Relaxed structures: Fm-3m SrF2(110) on F-43m SiGe(110)

3 cells of SrF2(110) on 3 of SiGe(110), with [1-1-2] along [1-1-2]; the film is strained by −4.2% and −4.2% in the plane and +3.8% along its normal. The learned potential PET-MAD placed the film on the substrate, for up to three pairs of terminations. DFT then relaxed up to 6 Å on each side of the interface, with the rest of the substrate held and the rest of the film rigid, and the same atoms of each slab alone.

The interface (54 F, 36 Ge, 6 H, 36 Si and 27 Sr atoms), relaxed in r2SCAN+rVV10:
159
Lattice="3.9106 5.5305 0 -7.8213 5.5305 0 0 0 56" pbc="T T F"
H 0.014 0.519 6.548
H -1.949 3.64 6.518
H 1.962 3.64 6.518
H -3.897 6.05 6.548
H 0.014 6.05 6.548
H -1.949 9.171 6.518
Si 0.007 1.399 7.755
Ge -1.948 2.748 7.77
Si -3.903 6.929 7.755
Si 0.007 6.929 7.755
Ge -5.858 8.278 7.77
Ge -1.948 8.278 7.77
Si -5.86 4.153 9.689
Si -1.95 4.153 9.689
Si 1.961 4.153 9.689
Ge -7.814 5.533 9.69
Ge -3.903 5.533 9.69
Ge 0.007 5.533 9.69
Si 0.003 1.384 11.643
Ge -1.952 2.767 11.645
Si -3.908 6.914 11.643
Si 0.003 6.914 11.643
Ge -5.862 8.297 11.645
Ge -1.952 8.297 11.645
Ge 0 0 13.598
Si -5.866 4.148 13.598
Si -1.955 4.148 13.598
Si 1.955 4.148 13.598
Ge -3.911 5.53 13.598
Ge 0 5.531 13.598
Si 0 1.383 15.554
Ge -1.955 2.765 15.554
Ge 1.955 2.765 15.554
Si -3.911 6.913 15.554
Si 0 6.913 15.554
Ge -1.955 8.296 15.554
Ge 0 0 17.509
Si -5.866 4.148 17.509
Si -1.955 4.148 17.509
Si 1.955 4.148 17.509
Ge -3.911 5.53 17.509
Ge 0 5.531 17.509
Si 0 1.383 19.464
Ge -1.955 2.765 19.464
Ge 1.955 2.765 19.464
Si -3.911 6.913 19.464
Si 0 6.913 19.464
Ge -1.955 8.296 19.464
Ge 0 0 21.42
Si -5.866 4.148 21.42
Si -1.955 4.148 21.42
Si 1.955 4.148 21.42
Ge -3.911 5.53 21.42
Ge 0 5.531 21.42
Si 0 1.383 23.375
Ge -1.955 2.765 23.375
Ge 1.955 2.765 23.375
Si -3.911 6.913 23.375
Si 0 6.913 23.375
Ge -1.955 8.296 23.375
Si -5.869 4.153 25.332
Si -1.955 4.16 25.332
Si 1.959 4.156 25.326
Ge -3.916 5.544 25.347
Ge 0.006 5.542 25.34
Ge 0.002 0.021 25.356
Ge -1.943 2.734 27.299
Ge 1.945 2.749 27.302
Si -3.926 6.889 27.334
Si 0.009 6.879 27.329
Ge -1.958 8.249 27.292
Si 0.002 1.339 27.37
Si -5.885 4.554 28.771
Si -1.937 4.551 28.811
Si 1.968 4.608 28.762
Ge -3.905 5.72 29.476
Ge 0.002 5.77 29.526
Ge 0.006 0.23 29.571
F -1.882 9.062 32.435
F 0.726 1.678 32.521
F -3.185 4.417 32.479
F -0.588 5.329 32.517
F 2.022 6.268 32.493
F -4.498 8.144 32.507
Sr 1.375 3.97 32.638
Sr -5.135 5.835 32.618
Sr 0.059 7.65 32.578
Sr -3.18 8.588 34.54
Sr -0.586 1.207 34.558
F -2.591 2.567 34.612
F 0.111 3.525 34.644
F 2.636 4.419 34.639
Sr -1.892 4.886 34.558
F -6.401 5.37 34.629
F -3.878 6.266 34.63
F -1.192 7.214 34.605
F 0.676 1.649 36.716
Sr 1.375 3.971 36.74
F -3.144 4.445 36.713
F -0.631 5.339 36.711
Sr -5.143 5.817 36.735
F 2.069 6.294 36.715
Sr 0.067 7.657 36.727
F -4.442 8.136 36.708
F -1.93 9.025 36.709
Sr -0.582 1.206 38.83
F -2.579 2.573 38.83
F 0.112 3.526 38.83
F 2.635 4.417 38.83
Sr -1.886 4.893 38.83
F -6.406 5.37 38.83
F -3.882 6.26 38.83
F -1.192 7.213 38.83
Sr -3.189 8.58 38.83
F 0.68 1.651 40.948
Sr 1.373 3.971 40.948
F -3.147 4.448 40.948
F -0.624 5.338 40.948
Sr -5.144 5.815 40.948
F 2.067 6.292 40.948
Sr 0.07 7.658 40.948
F -4.45 8.135 40.948
F -1.927 9.025 40.948
Sr -0.582 1.206 43.067
F -2.579 2.573 43.067
F 0.112 3.526 43.067
F 2.635 4.417 43.067
Sr -1.886 4.893 43.067
F -6.406 5.37 43.067
F -3.882 6.26 43.067
F -1.192 7.213 43.067
Sr -3.189 8.58 43.067
F 0.676 1.648 45.195
Sr 1.374 3.97 45.168
F -3.139 4.449 45.194
F -0.627 5.335 45.195
Sr -5.144 5.814 45.168
F 2.075 6.292 45.194
Sr 0.07 7.657 45.168
F -4.443 8.136 45.194
F -1.931 9.022 45.195
F -2.582 2.568 47.283
F 0.117 3.523 47.285
F 2.633 4.412 47.283
F -6.401 5.367 47.285
F -3.885 6.255 47.283
F -1.187 7.21 47.285
Sr -0.582 1.202 47.356
Sr -1.885 4.889 47.356
Sr -3.189 8.576 47.356
Sr 1.375 3.965 49.292
Sr -5.143 5.809 49.292
Sr 0.072 7.652 49.292
F 0.737 1.665 49.424
F -3.195 4.424 49.42
F -0.567 5.352 49.424
F 2.019 6.267 49.42
F -4.499 8.111 49.42
F -1.87 9.039 49.424

The strained slab of Fm-3m SrF2(110) alone (54 F and 27 Sr atoms), relaxed in r2SCAN+rVV10:
81
Lattice="3.9106 5.5305 0 -7.8213 5.5305 0 0 0 30.24" pbc="T T F"
F 0.741 1.665 6.647
F -3.189 4.422 6.643
F -0.563 5.349 6.643
F 2.024 6.265 6.644
F -4.497 8.11 6.644
F -1.867 9.035 6.644
Sr 1.381 3.963 6.777
Sr -5.14 5.806 6.777
Sr 0.078 7.649 6.775
Sr -0.575 1.201 8.712
Sr -1.88 4.887 8.707
Sr -3.184 8.573 8.71
F -2.575 2.566 8.783
F 0.121 3.522 8.784
F 2.639 4.411 8.785
F -6.398 5.363 8.785
F -3.876 6.253 8.784
F -1.182 7.207 8.785
F 0.683 1.644 10.877
Sr 1.378 3.968 10.902
F -3.135 4.445 10.876
F -0.622 5.333 10.876
Sr -5.138 5.81 10.903
F 2.078 6.29 10.877
Sr 0.075 7.655 10.902
F -4.439 8.133 10.877
F -1.927 9.021 10.877
Sr -0.577 1.204 13.003
F -2.574 2.571 13.003
F 0.117 3.524 13.003
F 2.64 4.414 13.003
Sr -1.881 4.891 13.003
F -6.401 5.368 13.003
F -3.878 6.258 13.003
F -1.187 7.211 13.003
Sr -3.184 8.578 13.003
F 0.685 1.649 15.121
Sr 1.378 3.969 15.122
F -3.142 4.446 15.121
F -0.619 5.336 15.121
Sr -5.14 5.813 15.122
F 2.072 6.29 15.121
Sr 0.075 7.656 15.122
F -4.446 8.133 15.121
F -1.922 9.023 15.121
Sr -0.577 1.204 17.24
F -2.574 2.571 17.24
F 0.117 3.524 17.24
F 2.64 4.414 17.24
Sr -1.881 4.891 17.24
F -6.401 5.368 17.24
F -3.878 6.258 17.24
F -1.187 7.211 17.24
Sr -3.184 8.578 17.24
Sr 1.379 3.968 19.341
Sr -5.139 5.811 19.341
Sr 0.075 7.655 19.341
F 0.681 1.646 19.368
F -3.134 4.446 19.367
F -0.623 5.333 19.368
F 2.08 6.29 19.367
F -4.438 8.133 19.367
F -1.926 9.02 19.368
Sr -0.577 1.2 21.529
F -2.577 2.566 21.456
F 0.122 3.521 21.458
F 2.638 4.41 21.456
Sr -1.88 4.887 21.529
F -6.396 5.364 21.458
F -3.88 6.253 21.456
F -1.182 7.208 21.458
Sr -3.184 8.574 21.529
Sr 1.38 3.963 23.465
Sr -5.138 5.806 23.465
Sr 0.077 7.65 23.465
F 0.742 1.663 23.597
F -3.19 4.421 23.593
F -0.562 5.35 23.597
F 2.024 6.265 23.593
F -4.494 8.108 23.593
F -1.865 9.037 23.597
